Relaxed crystal structures

PdAuH (P4/mmm), relaxed in r2SCAN:
{"group": "P4/mmm", "cell": {"a": 2.847, "c": 4.323}, "sites": [["Pd", "1a", 0, 0, 0], ["H", "1c", 0.5, 0.5, 0], ["Au", "1d", 0.5, 0.5, 0.5]]}

PdAuH (R3m), relaxed in r2SCAN:
{"group": "R3m", "cell": {"a": 2.986, "c": 14.114}, "sites": [["Pd", "3a", 0, 0, 0], ["H", "3a", 0, 0, 0.3692], ["Au", "3a", 0, 0, 0.5074]]}

PdAu3Be4 (R3), relaxed in r2SCAN:
{"group": "R3", "cell": {"a": 6.603, "c": 7.974}, "sites": [["Pd", "3a", 0, 0, 0.15], ["Au", "9b", 0.0659, 0.6329, 0.2794], ["Be", "3a", 0, 0, 0.8508], ["Be", "9b", 0.2823, 0.0461, 0.3768]]}

PdAu2Be3 (P-3m1), relaxed in r2SCAN:
{"group": "P-3m1", "cell": {"a": 4.098, "c": 5.045}, "sites": [["Pd", "1a", 0, 0, 0], ["Au", "2d", "1/3", "2/3", 0.3226], ["Be", "1b", 0, 0, 0.5], ["Be", "2d", "1/3", "2/3", 0.8365]]}

PdAu3Be4 (Im-3m), relaxed in r2SCAN:
{"group": "Im-3m", "cell": {"a": 5.829}, "sites": [["Pd", "2a", 0, 0, 0], ["Au", "6b", 0, 0.5, 0.5], ["Be", "8c", 0.25, 0.25, 0.25]]}

PdAu4Be5 (P4/mmm), relaxed in r2SCAN:
{"group": "P4/mmm", "cell": {"a": 2.922, "c": 14.61}, "sites": [["Pd", "1a", 0, 0, 0], ["Be", "2h", 0.5, 0.5, 0.0895], ["Au", "2g", 0, 0, 0.1946], ["Be", "2h", 0.5, 0.5, 0.2965], ["Au", "2g", 0, 0, 0.3977], ["Be", "1d", 0.5, 0.5, 0.5]]}

PdAu2Be3 (Cmcm), relaxed in r2SCAN:
{"group": "Cmcm", "cell": {"a": 8.717, "b": 8.883, "c": 3.787}, "sites": [["Pd", "4c", 0, 0.1376, 0.25], ["Au", "8g", 0.3345, 0.1522, 0.25], ["Be", "4c", 0, 0.421, 0.25], ["Be", "8g", 0.3349, 0.4262, 0.25]]}

PdAu2Be3 (P4mm), relaxed in r2SCAN:
{"group": "P4mm", "cell": {"a": 2.902, "c": 8.775}, "sites": [["Pd", "1a", 0, 0, 0], ["Be", "1b", 0.5, 0.5, 0.1591], ["Au", "1a", 0, 0, 0.3216], ["Au", "1b", 0.5, 0.5, 0.5796], ["Be", "1a", 0, 0, 0.7278], ["Be", "1b", 0.5, 0.5, 0.8609]]}

Pd2Au2H (I4/mmm), relaxed in r2SCAN:
{"group": "I4/mmm", "cell": {"a": 4.029, "c": 8.278}, "sites": [["H", "2a", 0, 0, 0], ["Pd", "4c", 0, 0.5, 0], ["Au", "4e", 0, 0, 0.2564]]}

PdAu3Al4 (R3), relaxed in r2SCAN:
{"group": "R3", "cell": {"a": 7.06, "c": 8.798}, "sites": [["Pd", "3a", 0, 0, 0.148], ["Au", "9b", 0.0561, 0.6124, 0.2656], ["Al", "3a", 0, 0, 0.8382], ["Al", "9b", 0.2655, 0.0404, 0.3666]]}

PdAu3Be3 (R3c), relaxed in PBEsol:
{"group": "R3c", "cell": {"a": 11.106, "c": 5.195}, "sites": [["Pd", "6a", 0, 0, 0.14], ["Au", "18b", 0.8565, 0.2577, 0.6723], ["Be", "18b", 0.85, 0.0548, 0.4397]]}

PdAu3Sb4 (P-3m1), relaxed in r2SCAN:
{"group": "P-3m1", "cell": {"a": 4.358, "c": 11.178}, "sites": [["Pd", "1a", 0, 0, 0], ["Au", "2c", 0, 0, 0.2467], ["Au", "1b", 0, 0, 0.5], ["Sb", "2d", "1/3", "2/3", 0.1089], ["Sb", "2d", "1/3", "2/3", 0.6232]]}
